Relaxed point defects in Al2Si2O7 (C2/c)

Each is one defect in a periodic cell, named by the atoms that it adds and removes. Nearby atoms may have rearranged, and its site needn't be the most stable one. Unless it was free, the lattice is the bulk crystal's, which may come from another functional.

Si in place of one O atom (Al16O55Si17, charge +6), loosely relaxed in r2SCAN:
88
Lattice="-0.0093 -3.828 -8.7469 -6.9096 -7.6561 -0.0009 -10.3644 3.828 -0.0013" pbc="T T T"
Al -4.708 -7.011 -8.707
Al -8.184 -3.332 -8.621
Al -11.674 -7.098 -8.486
O -5.889 -8.153 -8.067
O -3.029 -6.758 -7.974
O -6.494 -3.075 -7.977
O -12.914 -8.128 -7.839
O -9.202 -4.453 -7.793
O -9.997 -7.064 -7.731
O -8.926 -1.728 -7.692
O -5.412 -5.572 -7.629
O -1.82 -4.258 -7.552
O -12.295 -5.536 -7.543
O -8.75 -9.449 -7.348
Si -5.913 -1.838 -7.044
Si -9.275 -5.801 -6.935
Si -12.648 -1.982 -6.893
O -4.372 -2.238 -6.683
Si -5.586 -8.701 -6.637
O -7.774 -6.329 -6.56
O -11.211 -2.628 -6.597
O -14.702 -5.84 -6.448
Si -0.966 -3.084 -6.429
Si -6.294 -5.775 -6.263
Si -9.769 -1.993 -6.319
Si -13.107 -5.623 -6.126
Si -2.996 -1.747 -6.076
O -6.824 -9.409 -5.8
O -10.154 -0.387 -5.732
O -5.516 -7.256 -5.573
O -6.695 -1.798 -5.598
O -10.137 -5.556 -5.542
O -3.164 -5.546 -5.54
O -6.236 -4.529 -5.292
O -13.018 -4.287 -5.265
O -2.188 -3.047 -5.335
O -12.566 -6.893 -5.225
O -9.049 -2.919 -5.201
O -9.764 -8.181 -5.117
Al -7.302 -3.3 -4.596
Al -10.867 -6.98 -4.536
Al -14.154 -3.244 -4.505
Al -9.911 -4.391 -4.18
Al -6.485 -0.608 -4.245
Al -6.521 -8.316 -4.124
Al -2.91 -4.383 -4.134
Al -9.851 -0.009 -3.764
O -7.953 0.46 -3.666
O -15.109 -4.592 -3.532
O -8.237 -4.523 -3.524
O -11.568 -0.807 -3.514
O -7.387 -7.05 -3.394
O -3.838 -3.114 -3.419
O -4.838 -0.612 -3.422
O -11.049 -3.395 -3.337
O -7.097 -2.079 -3.24
O -14.096 -2.023 -3.184
O -10.512 1.64 -3.243
O -10.51 -5.914 -3.146
Si -14.484 -5.876 -2.697
Si -7.516 -5.667 -2.586
Si -4.055 -1.793 -2.606
Si -11.051 -2.044 -2.548
O -9.482 -1.343 -2.477
O -12.941 -5.792 -2.217
O -6.072 -5.067 -2.172
O -2.523 -1.255 -1.99
Si -7.973 -1.925 -1.862
Si -11.361 -5.805 -1.76
Si -4.613 -5.651 -1.769
Si -11.371 1.826 -1.833
O -8.453 1.647 -1.308
O -8.461 -5.934 -1.197
O -4.922 -1.976 -1.237
O -11.794 -2.094 -1.118
O -8.218 -3.216 -1.007
O -7.27 -0.698 -1.015
O -11.395 0.486 -1.031
O -3.793 -4.501 -0.919
O -15.128 -3.164 -0.911
O -0.42 -0.742 -0.946
O -10.811 -4.605 -0.803
O -4.106 0.492 -0.8
Al -2.169 0.11 -0.672
Al -9.055 3.103 -0.44
Al -12.492 -0.586 -0.197
Al -5.585 -0.541 -0.228
Al -9.067 -4.454 -0.135

Si in place of one O atom (Al16O55Si17, charge -2), loosely relaxed in r2SCAN:
88
Lattice="-0.0093 -3.828 -8.7469 -6.9096 -7.6561 -0.0009 -10.3644 3.828 -0.0013" pbc="T T T"
Al -4.677 -6.983 -8.63
Al -8.237 -3.299 -8.562
Al -11.563 -7.127 -8.546
Al -1.304 -3.286 -8.539
O -9.47 -4.379 -7.957
Si -6.649 -7.771 -7.867
O -6.57 -3.126 -7.87
O -12.675 -8.275 -7.824
O -9.939 -6.945 -7.761
O -2.299 -4.527 -7.833
O -13.41 -3.206 -7.801
O -16.933 -7.092 -7.738
O -9.054 -9.579 -7.604
O -12.344 -5.645 -7.583
O -8.883 -1.805 -7.553
O -5.159 -5.352 -7.537
Si -9.375 -5.628 -6.956
Si -5.832 -1.963 -6.973
Si -16.287 -5.768 -6.926
Si -12.703 -1.999 -6.936
O -14.723 -6.229 -6.614
O -11.211 -2.503 -6.529
O -4.379 -2.461 -6.48
O -7.908 -5.672 -6.354
Si -6.239 -5.877 -6.292
Si -13.229 -5.779 -6.191
Si -2.871 -1.972 -6.15
Si -9.722 -1.99 -6.141
O -10.288 -5.534 -5.565
O -6.701 -1.795 -5.586
O -3.152 -5.652 -5.511
O -6.6 -9.575 -5.395
O -9.773 -8.251 -5.335
O -12.524 -6.996 -5.328
O -13.212 -4.469 -5.285
O -6.091 -4.492 -5.309
O -8.972 -3.196 -5.315
O -2.125 -3.148 -5.263
O -5.538 -6.963 -5.158
O -9.772 -0.689 -5.237
Al -10.84 -7.061 -4.608
Al -7.255 -3.395 -4.632
Al -14.248 -3.28 -4.53
Al -10.81 0.511 -4.499
Al -6.416 -8.277 -4.15
Al -9.877 -4.408 -4.173
Al -3.051 -4.421 -4.182
Al -6.467 -0.609 -4.222
O -8.194 -4.638 -3.549
O -4.785 -0.687 -3.517
O -7.52 -7.169 -3.395
O -15.12 -4.558 -3.404
O -10.862 -3.191 -3.409
O -4.052 -3.217 -3.431
O -11.767 -0.709 -3.437
O -7.417 0.578 -3.369
O -7.157 -2.07 -3.273
O -10.603 -5.879 -3.206
O -14.041 -2.085 -3.169
O -10.57 1.711 -3.137
Si -7.519 -5.793 -2.6
Si -10.928 -1.835 -2.581
Si -4.038 -1.847 -2.629
Si -14.384 -5.725 -2.537
O -9.499 -1.073 -2.367
O -2.545 -1.347 -2.252
O -6.024 -5.271 -2.242
O -12.907 -5.165 -2.161
Si -8.094 -1.798 -1.937
Si -11.408 -5.682 -1.766
Si -4.546 -5.726 -1.77
Si -1.086 -1.883 -1.782
O -8.542 -3.168 -1.35
O -8.355 -5.93 -1.186
O -4.848 -1.958 -1.223
O -11.712 -2.049 -1.142
O -8.343 1.763 -1.142
O -4.58 0.614 -0.963
O -3.775 -4.533 -0.943
O -14.952 -3.223 -0.888
O -7.31 -0.778 -0.892
O -0.354 -0.711 -0.905
O -11.533 0.622 -0.918
O -10.684 -4.558 -0.845
Al -12.497 -0.607 -0.18
Al -5.601 -0.552 -0.197
Al -8.87 -4.359 -0.116
Al -9.076 3.245 -0.141

Si in place of one O atom (Al16O55Si17, charge -4), loosely relaxed in r2SCAN:
88
Lattice="-0.0093 -3.828 -8.7469 -6.9096 -7.6561 -0.0009 -10.3644 3.828 -0.0013" pbc="T T T"
Si -6.339 -8.664 -8.567
Al -4.702 -7.064 -8.643
Al -8.249 -3.257 -8.594
Al -8.031 -10.898 -8.494
Al -11.604 -7.098 -8.52
O -13.38 -3.065 -7.97
O -9.319 -4.43 -7.866
O -2.364 -4.408 -7.906
O -6.58 -3.141 -7.882
O -12.635 -8.312 -7.833
O -9.943 -6.991 -7.812
O -9.085 -9.546 -7.618
O -12.405 -5.59 -7.552
O -8.869 -1.804 -7.583
O -5.358 -5.515 -7.545
Si -9.273 -5.76 -6.989
Si -5.867 -1.972 -6.969
Si -12.742 -1.892 -7.029
Si -15.796 -5.641 -6.742
O -7.755 -6.16 -6.635
O -11.262 -2.423 -6.617
O -4.428 -2.548 -6.501
O -14.602 -6.763 -6.393
O -14.593 -4.501 -6.254
Si -6.27 -5.696 -6.169
Si -2.921 -2.032 -6.188
Si -9.783 -1.902 -6.22
Si -13.271 -5.669 -6.069
O -3.214 -5.657 -5.595
O -10.095 -5.636 -5.569
O -6.745 -1.765 -5.593
O -6.569 -9.477 -5.482
O -9.837 -8.33 -5.356
O -6.355 -4.314 -5.391
O -9.112 -3.142 -5.354
O -12.431 -6.988 -5.334
O -2.167 -3.19 -5.3
O -9.813 -0.66 -5.237
O -5.716 -6.819 -5.145
O -12.768 -4.523 -4.936
Al -14.24 -3.401 -4.67
Al -10.817 -7.101 -4.596
Al -7.462 -3.258 -4.597
Al -10.858 0.571 -4.609
Al -6.481 -0.515 -4.295
Al -6.521 -8.216 -4.177
Al -10.062 -4.392 -4.24
Al -3.123 -4.533 -4.117
O -7.839 -7.207 -3.607
O -8.353 -4.592 -3.592
O -15.199 -4.578 -3.504
O -4.162 -3.246 -3.523
O -4.818 -0.716 -3.503
O -10.867 -3.148 -3.357
O -11.798 -0.683 -3.443
O -7.417 0.622 -3.378
O -7.231 -2.013 -3.288
O -10.697 -5.871 -3.234
O -14.152 -2.126 -3.206
O -10.635 1.713 -3.231
Si -7.714 -5.863 -2.738
O -6.146 -5.502 -2.639
Si -4.113 -1.922 -2.648
Si -10.976 -1.793 -2.561
Si -14.451 -5.677 -2.543
O -9.526 -1.092 -2.303
O -2.604 -1.517 -2.246
O -12.974 -5.167 -2.098
Si -8.106 -1.779 -1.912
Si -11.468 -5.682 -1.774
Si -1.093 -1.93 -1.823
Si -4.794 -5.698 -1.643
O -8.549 -6.014 -1.325
O -8.394 -3.159 -1.243
O -4.918 -1.992 -1.218
O -8.433 1.734 -1.188
O -3.685 -4.498 -1.094
O -11.708 -2.038 -1.11
O -0.373 -0.688 -1.078
O -14.908 -3.354 -1.005
O -4.622 0.605 -0.969
O -10.717 -4.538 -0.89
O -7.317 -0.738 -0.916
O -11.412 0.588 -0.926
Al -8.91 -4.476 -0.213
Al -12.505 -0.583 -0.206
Al -5.636 -0.576 -0.215
Al -16.094 -4.289 -0.092

Si in place of one O atom (Al16O55Si17, charge +3, atomic moments summing to 0.6 μB), loosely relaxed in r2SCAN:
88
Lattice="-0.0093 -3.828 -8.7469 -6.9096 -7.6561 -0.0009 -10.3644 3.828 -0.0013" pbc="T T T"
Al -4.803 -7.101 -8.554
Al -8.105 -3.28 -8.611
Al -11.678 -7.041 -8.54
Si -6.884 -9.543 -8.062
O -6.038 -8.195 -7.984
O -12.77 -8.188 -7.852
O -2.569 -4.408 -7.893
O -6.412 -3.08 -7.924
O -9.983 -6.916 -7.848
O -9.184 -4.353 -7.785
O -13.496 -3.163 -7.809
O -8.875 -1.681 -7.672
O -5.427 -5.611 -7.572
O -8.568 -9.213 -7.528
O -12.323 -5.574 -7.545
Si -9.238 -5.726 -6.969
Si -2.457 -5.728 -6.995
Si -5.729 -1.869 -7.013
O -4.157 -2.239 -6.738
O -7.766 -6.257 -6.563
O -11.272 -2.274 -6.623
O -14.526 -6.417 -6.425
Si -16.073 -6.629 -6.337
Si -9.745 -1.939 -6.307
Si -6.274 -5.772 -6.159
Si -2.683 -1.869 -6.171
Si -13.068 -5.774 -6.096
O -10.089 -5.557 -5.564
O -6.56 -1.782 -5.586
O -9.698 -0.407 -5.566
O -3.234 -5.603 -5.548
O -2.063 -3.158 -5.356
O -6.557 -9.52 -5.311
O -12.336 -6.99 -5.282
O -5.576 -6.985 -5.279
O -6.266 -4.411 -5.333
O -9.048 -2.995 -5.299
O -9.599 -8.253 -5.222
O -13.167 -4.448 -5.236
Al -10.693 -7.069 -4.569
Al -14.263 -3.269 -4.564
Al -7.325 -3.234 -4.615
Al -10.886 0.575 -4.431
Al -9.934 -4.351 -4.218
Al -3.009 -4.434 -4.195
Al -6.37 -0.588 -4.216
Al -6.448 -8.183 -4.121
O -7.543 0.558 -3.593
O -8.261 -4.485 -3.541
O -11.668 -0.753 -3.512
O -7.549 -7.061 -3.397
O -15.138 -4.529 -3.414
O -10.991 -3.257 -3.397
O -3.854 -3.168 -3.377
O -4.726 -0.66 -3.417
O -10.576 -5.862 -3.215
O -7.097 -2.051 -3.242
O -14.122 -2.042 -3.199
O -10.668 1.77 -3.12
Si -14.444 -5.814 -2.661
Si -7.603 -5.673 -2.626
Si -10.976 -1.916 -2.549
Si -4.056 -1.856 -2.546
O -6.125 -5.168 -2.187
O -9.474 -1.375 -2.222
O -12.958 -5.466 -2.108
O -2.576 -1.24 -1.974
Si -11.404 -5.706 -1.812
Si -4.63 -5.693 -1.806
Si -7.965 -1.88 -1.845
Si -11.435 1.864 -1.713
O -8.628 -5.903 -1.297
O -8.441 1.667 -1.274
O -11.866 -2.046 -1.169
O -4.894 -2.031 -1.155
O -8.033 -3.237 -1.012
O -7.209 -0.692 -0.962
O -10.798 -4.498 -0.893
O -3.902 -4.54 -0.893
O -15.098 -3.188 -0.903
O -11.533 0.535 -0.907
O -4.228 0.573 -0.903
O -0.48 -0.705 -0.847
Al -2.359 0.135 -0.704
Al -9.113 3.12 -0.428
Al -9.136 -4.31 -0.237
Al -12.607 -0.604 -0.162
Al -5.542 -0.568 -0.176

Si in place of one O atom (Al16O55Si17, charge +1, atomic moments summing to 0.5 μB), loosely relaxed in r2SCAN:
88
Lattice="-0.0093 -3.828 -8.7469 -6.9096 -7.6561 -0.0009 -10.3644 3.828 -0.0013" pbc="T T T"
Si -6.555 -8.075 -8.698
Al -11.662 -7.084 -8.555
Al -4.577 -6.85 -8.643
Al -1.381 -3.352 -8.554
Al -8.212 -3.276 -8.55
O -9.297 -4.446 -7.858
O -12.684 -8.278 -7.818
O -17.001 -7.161 -7.761
O -9.97 -6.987 -7.834
O -2.407 -4.528 -7.824
O -13.398 -3.191 -7.771
O -6.561 -3.141 -7.807
O -9.056 -9.557 -7.597
O -12.342 -5.619 -7.579
O -8.882 -1.81 -7.559
O -5.297 -5.464 -7.53
Si -16.314 -5.847 -7.027
Si -9.244 -5.773 -6.988
Si -12.706 -1.98 -6.892
Si -5.848 -1.941 -6.938
O -7.698 -6.223 -6.677
O -14.753 -6.177 -6.634
O -4.401 -2.483 -6.454
O -11.209 -2.445 -6.514
Si -13.241 -5.753 -6.195
Si -6.218 -5.727 -6.179
Si -2.895 -1.985 -6.136
Si -9.713 -1.949 -6.135
O -6.733 -9.451 -5.575
O -10.058 -5.619 -5.561
O -3.193 -5.632 -5.483
O -6.72 -1.768 -5.544
O -5.546 -7.036 -5.425
O -9.768 -8.264 -5.333
O -12.523 -6.961 -5.333
O -13.211 -4.438 -5.303
O -8.995 -3.17 -5.286
O -2.146 -3.166 -5.271
O -6.279 -4.469 -5.212
O -9.73 -0.633 -5.239
Al -10.833 -7.066 -4.624
Al -14.282 -3.282 -4.567
Al -10.831 0.538 -4.568
Al -7.341 -3.261 -4.549
Al -6.449 -8.258 -4.231
Al -9.916 -4.401 -4.195
Al -6.48 -0.56 -4.204
Al -3.06 -4.392 -4.149
O -15.17 -4.543 -3.486
O -10.97 -3.221 -3.466
O -4.802 -0.647 -3.512
O -7.296 -6.975 -3.409
O -8.243 -4.524 -3.41
O -4.085 -3.195 -3.406
O -11.748 -0.709 -3.434
O -7.528 0.569 -3.408
O -10.639 -5.864 -3.245
O -7.126 -2.067 -3.184
O -14.266 -2.023 -3.198
O -10.579 1.756 -3.233
Si -14.461 -5.726 -2.59
Si -10.996 -1.901 -2.584
Si -4.025 -1.797 -2.649
Si -7.585 -5.719 -2.512
O -2.517 -1.309 -2.332
O -12.982 -5.17 -2.229
O -9.499 -1.416 -2.162
Si -11.488 -5.656 -1.839
Si -7.996 -1.871 -1.807
Si -1.084 -1.887 -1.841
Si -4.543 -5.721 -1.696
O -6.164 -5.152 -1.711
O -8.517 -5.967 -1.183
O -11.842 -2.056 -1.172
O -4.768 -1.841 -1.195
O -8.389 1.752 -1.171
O -10.766 -4.457 -0.973
O -8.037 -3.295 -0.984
O -0.389 -0.7 -0.952
O -11.515 0.624 -0.962
O -3.785 -4.511 -0.904
O -14.962 -3.243 -0.875
O -7.267 -0.738 -0.882
O -4.585 0.716 -0.914
Al -9.167 -4.473 -0.156
Al -12.482 -0.58 -0.178
Al -5.584 -0.485 -0.178
Al -9.11 3.2 -0.178

Si in place of one O atom (Al16O55Si17, charge +5, atomic moments summing to 0.6 μB), loosely relaxed in r2SCAN:
88
Lattice="-0.0093 -3.828 -8.7469 -6.9096 -7.6561 -0.0009 -10.3644 3.828 -0.0013" pbc="T T T"
Al -4.725 -7.042 -8.722
Al -8.18 -3.3 -8.592
Al -11.651 -7.108 -8.468
O -5.904 -8.157 -8.041
O -6.484 -3.084 -7.966
O -13.481 -3.137 -7.854
O -12.865 -8.157 -7.815
O -9.971 -7.05 -7.755
O -9.192 -4.457 -7.807
O -2.364 -4.398 -7.836
O -5.409 -5.566 -7.661
O -8.919 -1.715 -7.649
O -12.271 -5.562 -7.515
O -8.722 -9.387 -7.371
Si -12.774 -1.941 -6.983
Si -5.878 -1.869 -7.023
Si -9.249 -5.803 -6.95
O -4.349 -2.302 -6.667
Si -5.531 -8.62 -6.596
O -7.744 -6.315 -6.565
O -11.264 -2.413 -6.627
Si -0.696 -2.944 -6.477
O -14.67 -5.786 -6.419
Si -6.264 -5.747 -6.275
Si -9.784 -1.923 -6.268
Si -13.073 -5.612 -6.09
Si -2.936 -1.828 -6.114
O -6.754 -9.279 -5.688
O -5.448 -7.18 -5.583
O -10.116 -5.594 -5.554
O -6.696 -1.802 -5.592
O -3.2 -5.564 -5.545
O -2.034 -3.114 -5.464
O -9.965 -0.384 -5.538
O -6.241 -4.498 -5.308
O -12.557 -6.914 -5.224
O -12.956 -4.314 -5.176
O -9.082 -2.971 -5.233
O -9.77 -8.264 -5.129
Al -10.847 -7.032 -4.559
Al -7.333 -3.297 -4.607
Al -14.134 -3.231 -4.519
Al -9.923 -4.403 -4.201
Al -2.852 -4.395 -4.193
Al -6.495 -0.604 -4.24
Al -6.527 -8.333 -4.068
Al -9.83 -0.018 -3.713
O -7.93 0.479 -3.61
O -15.127 -4.571 -3.526
O -8.246 -4.53 -3.533
O -3.786 -3.107 -3.512
O -11.568 -0.81 -3.472
O -7.422 -7.053 -3.42
O -4.845 -0.637 -3.435
O -11.014 -3.393 -3.308
O -10.538 -5.915 -3.187
O -7.13 -2.076 -3.245
O -14.08 -2.03 -3.189
O -10.504 1.62 -3.183
Si -14.503 -5.836 -2.662
Si -7.542 -5.682 -2.593
Si -4.041 -1.821 -2.647
Si -11.056 -2.046 -2.517
O -9.488 -1.34 -2.416
O -12.959 -5.696 -2.223
O -6.084 -5.107 -2.187
O -2.528 -1.258 -2.05
Si -11.382 -5.764 -1.798
Si -4.615 -5.681 -1.793
Si -7.971 -1.923 -1.844
Si -11.39 1.824 -1.792
O -4.899 -2.009 -1.265
O -8.459 1.68 -1.266
O -8.505 -5.949 -1.231
O -11.812 -2.106 -1.095
O -8.18 -3.23 -1.002
O -7.262 -0.688 -1.014
O -11.472 0.498 -0.972
O -3.817 -4.521 -0.949
O -15.123 -3.187 -0.925
O -0.445 -0.734 -0.933
O -4.183 0.514 -0.889
O -10.799 -4.596 -0.818
Al -2.275 0.096 -0.707
Al -9.11 3.139 -0.373
Al -5.575 -0.539 -0.254
Al -12.541 -0.617 -0.161
Al -9.053 -4.468 -0.139

Si in place of one O atom (Al16O55Si17, charge -1, atomic moments summing to 0.4 μB), loosely relaxed in r2SCAN:
88
Lattice="-0.0093 -3.828 -8.7469 -6.9096 -7.6561 -0.0009 -10.3644 3.828 -0.0013" pbc="T T T"
Al -4.652 -6.986 -8.627
Al -8.219 -3.279 -8.553
Al -1.324 -3.309 -8.554
Al -11.56 -7.116 -8.533
Si -6.596 -8.037 -8.181
O -2.343 -4.54 -7.86
O -9.349 -4.42 -7.876
O -12.667 -8.268 -7.812
O -9.913 -6.979 -7.76
O -13.416 -3.208 -7.791
O -6.563 -3.134 -7.819
O -16.963 -7.183 -7.701
O -9.077 -9.599 -7.617
O -12.33 -5.637 -7.573
O -8.882 -1.817 -7.559
O -5.272 -5.423 -7.501
Si -16.264 -5.865 -6.936
Si -9.261 -5.713 -6.947
Si -12.706 -1.994 -6.936
Si -5.837 -1.941 -6.945
O -14.706 -6.289 -6.586
O -7.73 -5.97 -6.491
O -11.216 -2.482 -6.521
O -4.394 -2.477 -6.454
Si -13.216 -5.788 -6.186
Si -2.876 -1.994 -6.153
Si -6.174 -5.662 -6.134
Si -9.722 -1.975 -6.143
O -6.714 -1.746 -5.561
O -10.127 -5.589 -5.541
O -3.187 -5.635 -5.523
O -6.628 -9.554 -5.44
O -9.755 -8.282 -5.326
O -12.473 -6.974 -5.316
O -5.561 -6.959 -5.298
O -13.229 -4.464 -5.299
O -8.977 -3.187 -5.313
O -2.126 -3.172 -5.275
O -6.132 -4.366 -5.201
O -9.755 -0.682 -5.223
Al -10.795 -7.078 -4.591
Al -14.265 -3.277 -4.557
Al -7.317 -3.27 -4.549
Al -10.816 0.511 -4.51
Al -6.457 -8.279 -4.18
Al -9.883 -4.404 -4.165
Al -3.047 -4.415 -4.166
Al -6.452 -0.557 -4.206
O -7.526 -7.122 -3.469
O -8.204 -4.594 -3.526
O -4.778 -0.678 -3.494
O -15.162 -4.521 -3.44
O -10.855 -3.178 -3.407
O -4.052 -3.212 -3.41
O -11.768 -0.705 -3.43
O -7.435 0.627 -3.398
O -10.625 -5.864 -3.209
O -14.076 -2.083 -3.19
O -7.163 -2.009 -3.233
O -10.586 1.723 -3.162
Si -7.538 -5.784 -2.611
Si -14.407 -5.685 -2.558
Si -10.932 -1.828 -2.572
Si -4.038 -1.841 -2.61
O -9.511 -1.062 -2.329
O -6.04 -5.274 -2.249
O -12.932 -5.121 -2.182
O -2.543 -1.343 -2.243
Si -8.106 -1.769 -1.897
Si -11.445 -5.662 -1.778
Si -4.557 -5.726 -1.771
Si -1.086 -1.89 -1.788
O -8.509 -3.152 -1.308
O -8.401 -5.961 -1.219
O -4.83 -1.935 -1.18
O -8.346 1.774 -1.152
O -11.715 -2.046 -1.134
O -3.768 -4.534 -0.951
O -4.624 0.644 -0.955
O -10.703 -4.542 -0.861
O -14.971 -3.218 -0.882
O -7.303 -0.745 -0.882
O -0.356 -0.702 -0.934
O -11.515 0.624 -0.905
Al -8.935 -4.4 -0.15
Al -12.491 -0.608 -0.18
Al -5.613 -0.54 -0.183
Al -9.087 3.228 -0.155

Si in place of one O atom (Al16O55Si17, charge -3, atomic moments summing to 0.4 μB), loosely relaxed in r2SCAN:
88
Lattice="-0.0093 -3.828 -8.7469 -6.9096 -7.6561 -0.0009 -10.3644 3.828 -0.0013" pbc="T T T"
Al -4.78 -7.167 -8.654
Al -8.099 -10.801 -8.595
Al -8.248 -3.246 -8.6
Si -6.227 -9.123 -8.513
Al -11.68 -7.07 -8.519
O -3.071 -6.856 -8.021
O -2.292 -4.363 -7.886
O -6.574 -3.135 -7.893
O -12.688 -8.294 -7.829
O -10.004 -6.958 -7.84
O -9.276 -4.421 -7.828
O -9.119 -9.475 -7.643
O -12.441 -5.574 -7.551
O -5.44 -5.614 -7.584
O -8.906 -1.747 -7.619
Si -2.384 -5.715 -7.068
Si -9.278 -5.772 -6.985
Si -5.87 -1.966 -6.975
O -7.781 -6.281 -6.657
O -11.277 -2.455 -6.671
Si -15.712 -5.714 -6.585
O -4.422 -2.52 -6.502
O -14.571 -4.491 -6.284
Si -6.323 -5.74 -6.182
Si -2.916 -2.003 -6.188
Si -9.811 -1.909 -6.25
O -14.529 -6.776 -6.108
Si -13.203 -5.662 -6.019
O -10.066 -5.63 -5.553
O -3.218 -5.641 -5.637
O -6.738 -1.765 -5.594
O -6.556 -9.46 -5.421
O -6.43 -4.34 -5.446
O -9.892 -0.605 -5.356
O -9.78 -8.319 -5.334
O -12.342 -6.972 -5.321
O -2.157 -3.172 -5.318
O -9.131 -3.102 -5.349
O -5.717 -6.822 -5.144
O -12.745 -4.493 -4.924
Al -14.234 -3.389 -4.704
Al -10.762 -7.113 -4.555
Al -7.467 -3.231 -4.616
Al -10.87 0.597 -4.573
Al -6.48 -0.48 -4.325
Al -3.098 -4.503 -4.173
Al -10.075 -4.378 -4.24
Al -6.522 -8.191 -4.141
O -8.355 -4.532 -3.582
O -7.796 -7.148 -3.547
O -15.181 -4.585 -3.539
O -4.135 -3.24 -3.54
O -4.815 -0.718 -3.487
O -10.899 -3.153 -3.352
O -11.781 -0.668 -3.445
O -7.437 0.598 -3.363
O -14.135 -2.11 -3.263
O -7.23 -2.021 -3.284
O -10.668 -5.873 -3.216
O -10.663 1.756 -3.186
Si -7.688 -5.774 -2.73
Si -14.452 -5.686 -2.561
O -6.119 -5.395 -2.584
Si -4.133 -1.937 -2.632
Si -10.996 -1.802 -2.553
O -9.524 -1.181 -2.252
O -2.637 -1.501 -2.177
O -12.969 -5.233 -2.108
Si -8.07 -1.813 -1.887
Si -11.469 -5.721 -1.774
Si -1.116 -1.901 -1.776
Si -4.694 -5.763 -1.741
O -8.584 -5.919 -1.346
O -14.772 -3.443 -1.173
O -4.989 -2.067 -1.226
O -8.457 1.742 -1.206
O -3.72 -4.503 -1.118
O -8.228 -3.181 -1.114
O -11.767 -2.02 -1.116
O -0.383 -0.646 -1.012
O -10.781 -4.516 -0.905
O -7.32 -0.715 -0.925
O -11.407 0.603 -0.899
O -4.583 0.573 -0.942
Al -9.066 -4.428 -0.238
Al -15.993 -4.289 -0.225
Al -12.535 -0.556 -0.21
Al -5.647 -0.604 -0.223
